Relaxed crystal structures

La3CNCl2 (R3m), relaxed in r2SCAN+rVV10:
{"group": "R3m", "cell": {"a": 3.911, "c": 37.574}, "sites": [["La", "3a", 0, 0, 0], ["N", "3a", 0, 0, 0.382], ["La", "3a", 0, 0, 0.7458], ["Cl", "3a", 0, 0, 0.1281], ["C", "3a", 0, 0, 0.6272], ["La", "3a", 0, 0, 0.2543], ["Cl", "3a", 0, 0, 0.8723]]}

Mg4(CN2)3Cl2 (P-3m1), relaxed in r2SCAN+rVV10:
{"group": "P-3m1", "cell": {"a": 3.336, "c": 20.093}, "sites": [["C", "1a", 0, 0, 0], ["N", "2c", 0, 0, 0.061], ["Mg", "2d", "1/3", "2/3", 0.1162], ["N", "2d", "2/3", "1/3", 0.1714], ["C", "2d", "2/3", "1/3", 0.2324], ["N", "2d", "2/3", "1/3", 0.2934], ["Mg", "2c", 0, 0, 0.3485], ["Cl", "2d", "1/3", "2/3", 0.4217]]}

BCN (Pm), relaxed in r2SCAN+rVV10:
{"group": "Pm", "cell": {"a": 12.985, "b": 2.48, "c": 4.367, "beta": 131.74}, "sites": [["C", "1a", 0, 0, 0], ["C", "1b", 0.0521, 0.5, -0.0054], ["C", "1b", 0.1623, 0.5, -0.0085], ["C", "1a", 0.216, 0, -0.0092], ["B", "1a", 0.3359, 0, -0.0013], ["N", "1b", 0.3939, 0.5, 0.0055], ["B", "1b", 0.5042, 0.5, 0.0047], ["N", "1a", 0.5614, 0, 0.0072], ["B", "1a", 0.671, 0, 0.0043], ["N", "1b", 0.7279, 0.5, 0.0054], ["B", "1b", 0.8379, 0.5, 0.0053], ["N", "1a", 0.8934, 0, 0.0009]]}

Mg10(CN2)9Br2 (P-3m1), relaxed in r2SCAN+rVV10:
{"group": "P-3m1", "cell": {"a": 3.31, "c": 48.814}, "sites": [["C", "1a", 0, 0, 0], ["N", "2c", 0, 0, 0.0251], ["Mg", "2d", "1/3", "2/3", 0.0479], ["N", "2d", "2/3", "1/3", 0.0708], ["C", "2d", "2/3", "1/3", 0.0959], ["N", "2d", "2/3", "1/3", 0.121], ["Mg", "2c", 0, 0, 0.1438], ["N", "2d", "1/3", "2/3", 0.1667], ["C", "2d", "1/3", "2/3", 0.1918], ["N", "2d", "1/3", "2/3", 0.2169], ["Mg", "2d", "2/3", "1/3", 0.2397], ["N", "2c", 0, 0, 0.2626], ["C", "2c", 0, 0, 0.2877], ["N", "2c", 0, 0, 0.3127], ["Mg", "2d", "1/3", "2/3", 0.3356], ["N", "2d", "2/3", "1/3", 0.3585], ["C", "2d", "2/3", "1/3", 0.3835], ["N", "2d", "2/3", "1/3", 0.4087], ["Mg", "2c", 0, 0, 0.4314], ["Br", "2d", "1/3", "2/3", 0.4657]]}

Mg10(CN2)9Cl2 (P-3m1), relaxed in r2SCAN+rVV10:
{"group": "P-3m1", "cell": {"a": 3.283, "c": 48.355}, "sites": [["C", "1a", 0, 0, 0], ["N", "2c", 0, 0, 0.0253], ["Mg", "2d", "1/3", "2/3", 0.0485], ["N", "2d", "2/3", "1/3", 0.0717], ["C", "2d", "2/3", "1/3", 0.097], ["N", "2d", "2/3", "1/3", 0.1223], ["Mg", "2c", 0, 0, 0.1455], ["N", "2d", "1/3", "2/3", 0.1687], ["C", "2d", "1/3", "2/3", 0.1941], ["N", "2d", "1/3", "2/3", 0.2194], ["Mg", "2d", "2/3", "1/3", 0.2426], ["N", "2c", 0, 0, 0.2658], ["C", "2c", 0, 0, 0.2911], ["N", "2c", 0, 0, 0.3164], ["Mg", "2d", "1/3", "2/3", 0.3396], ["N", "2d", "2/3", "1/3", 0.3628], ["C", "2d", "2/3", "1/3", 0.3881], ["N", "2d", "2/3", "1/3", 0.4135], ["Mg", "2c", 0, 0, 0.4366], ["Cl", "2d", "1/3", "2/3", 0.4674]]}

Mg10(CN2)9BrCl (P3m1), relaxed in r2SCAN+rVV10:
{"group": "P3m1", "cell": {"a": 3.297, "c": 48.589}, "sites": [["C", "1a", 0, 0, 0], ["N", "1a", 0, 0, 0.0252], ["Mg", "1b", "1/3", "2/3", 0.0482], ["N", "1c", "2/3", "1/3", 0.0712], ["C", "1c", "2/3", "1/3", 0.0964], ["N", "1c", "2/3", "1/3", 0.1216], ["Mg", "1a", 0, 0, 0.1447], ["N", "1b", "1/3", "2/3", 0.1677], ["C", "1b", "1/3", "2/3", 0.1929], ["N", "1b", "1/3", "2/3", 0.2181], ["Mg", "1c", "2/3", "1/3", 0.2411], ["N", "1a", 0, 0, 0.2641], ["C", "1a", 0, 0, 0.2893], ["N", "1a", 0, 0, 0.3145], ["Mg", "1b", "1/3", "2/3", 0.3375], ["N", "1c", "2/3", "1/3", 0.3606], ["C", "1c", "2/3", "1/3", 0.3858], ["N", "1c", "2/3", "1/3", 0.411], ["Mg", "1a", 0, 0, 0.434], ["Cl", "1b", "1/3", "2/3", 0.4645], ["Br", "1c", "2/3", "1/3", 0.5315], ["Mg", "1a", 0, 0, 0.5661], ["N", "1b", "1/3", "2/3", 0.589], ["C", "1b", "1/3", "2/3", 0.6142], ["N", "1b", "1/3", "2/3", 0.6394], ["Mg", "1c", "2/3", "1/3", 0.6624], ["N", "1a", 0, 0, 0.6855], ["C", "1a", 0, 0, 0.7107], ["N", "1a", 0, 0, 0.7359], ["Mg", "1b", "1/3", "2/3", 0.7589], ["N", "1c", "2/3", "1/3", 0.7819], ["C", "1c", "2/3", "1/3", 0.8071], ["N", "1c", "2/3", "1/3", 0.8323], ["Mg", "1a", 0, 0, 0.8553], ["N", "1b", "1/3", "2/3", 0.8784], ["C", "1b", "1/3", "2/3", 0.9036], ["N", "1b", "1/3", "2/3", 0.9288], ["Mg", "1c", "2/3", "1/3", 0.9518], ["N", "1a", 0, 0, 0.9748]]}

Mg10(CN2)9BrCl (P2/m), relaxed in r2SCAN+rVV10:
{"group": "P2/m", "cell": {"a": 5.704, "b": 3.298, "c": 48.66, "beta": 90.6}, "sites": [["C", "1a", 0, 0, 0], ["C", "1e", 0.5, 0.5, 0], ["N", "2m", 0.0009, 0, 0.0252], ["N", "2n", 0.5009, 0.5, 0.0252], ["Mg", "2m", 0.6697, 0, 0.0482], ["Mg", "2n", 0.1697, 0.5, 0.0482], ["N", "2m", 0.3386, 0, 0.0712], ["N", "2n", 0.8386, 0.5, 0.0712], ["C", "2m", 0.3395, 0, 0.0963], ["C", "2n", 0.8395, 0.5, 0.0963], ["N", "2m", 0.3404, 0, 0.1215], ["N", "2n", 0.8404, 0.5, 0.1215], ["Mg", "2m", 0.0093, 0, 0.1445], ["Mg", "2n", 0.5093, 0.5, 0.1445], ["N", "2m", 0.6781, 0, 0.1675], ["N", "2n", 0.1781, 0.5, 0.1675], ["C", "2m", 0.6792, 0, 0.1926], ["C", "2n", 0.1792, 0.5, 0.1926], ["N", "2m", 0.6803, 0, 0.2178], ["N", "2n", 0.1802, 0.5, 0.2178], ["Mg", "2m", 0.3491, 0, 0.2408], ["Mg", "2n", 0.8491, 0.5, 0.2408], ["N", "2m", 0.0179, 0, 0.2638], ["N", "2n", 0.5179, 0.5, 0.2638], ["C", "2m", 0.019, 0, 0.289], ["C", "2n", 0.5192, 0.5, 0.289], ["N", "2m", 0.0202, 0, 0.3141], ["N", "2n", 0.5205, 0.5, 0.3141], ["Mg", "2m", 0.6891, 0, 0.3371], ["Mg", "2n", 0.1892, 0.5, 0.3371], ["N", "2m", 0.358, 0, 0.3601], ["N", "2n", 0.8579, 0.5, 0.3602], ["C", "2m", 0.3603, 0, 0.3852], ["C", "2n", 0.8586, 0.5, 0.3853], ["N", "2m", 0.3623, 0, 0.4104], ["N", "2n", 0.8595, 0.5, 0.4105], ["Mg", "2m", 0.0299, 0, 0.4333], ["Mg", "2n", 0.5294, 0.5, 0.4334], ["Br", "2m", 0.6996, 0, 0.4685], ["Cl", "2n", 0.1986, 0.5, 0.4634]]}

Mg10(CN2)9BrCl (P-3m1), relaxed in r2SCAN+rVV10:
{"group": "P-3m1", "cell": {"a": 3.297, "c": 97.168}, "sites": [["Br", "2d", "1/3", "2/3", 0.0172], ["Cl", "2d", "2/3", "1/3", 0.4838], ["Mg", "2c", 0, 0, 0.0345], ["Mg", "2c", 0, 0, 0.1792], ["Mg", "2c", 0, 0, 0.3238], ["Mg", "2c", 0, 0, 0.4685], ["Mg", "2d", "1/3", "2/3", 0.0827], ["Mg", "2d", "1/3", "2/3", 0.2274], ["Mg", "2d", "1/3", "2/3", 0.3721], ["Mg", "2d", "2/3", "1/3", 0.1309], ["Mg", "2d", "2/3", "1/3", 0.2756], ["Mg", "2d", "2/3", "1/3", 0.4203], ["C", "2c", 0, 0, 0.1068], ["C", "2c", 0, 0, 0.2515], ["C", "2c", 0, 0, 0.3962], ["C", "2d", "1/3", "2/3", 0.155], ["C", "2d", "1/3", "2/3", 0.2997], ["C", "2d", "1/3", "2/3", 0.4444], ["C", "2d", "2/3", "1/3", 0.0586], ["C", "2d", "2/3", "1/3", 0.2033], ["C", "2d", "2/3", "1/3", 0.348], ["N", "2c", 0, 0, 0.0942], ["N", "2c", 0, 0, 0.1194], ["N", "2c", 0, 0, 0.2389], ["N", "2c", 0, 0, 0.2641], ["N", "2c", 0, 0, 0.3836], ["N", "2c", 0, 0, 0.4088], ["N", "2d", "1/3", "2/3", 0.1424], ["N", "2d", "1/3", "2/3", 0.1676], ["N", "2d", "1/3", "2/3", 0.2871], ["N", "2d", "1/3", "2/3", 0.3123], ["N", "2d", "1/3", "2/3", 0.4318], ["N", "2d", "1/3", "2/3", 0.457], ["N", "2d", "2/3", "1/3", 0.046], ["N", "2d", "2/3", "1/3", 0.0712], ["N", "2d", "2/3", "1/3", 0.1907], ["N", "2d", "2/3", "1/3", 0.2159], ["N", "2d", "2/3", "1/3", 0.3354], ["N", "2d", "2/3", "1/3", 0.3606]]}
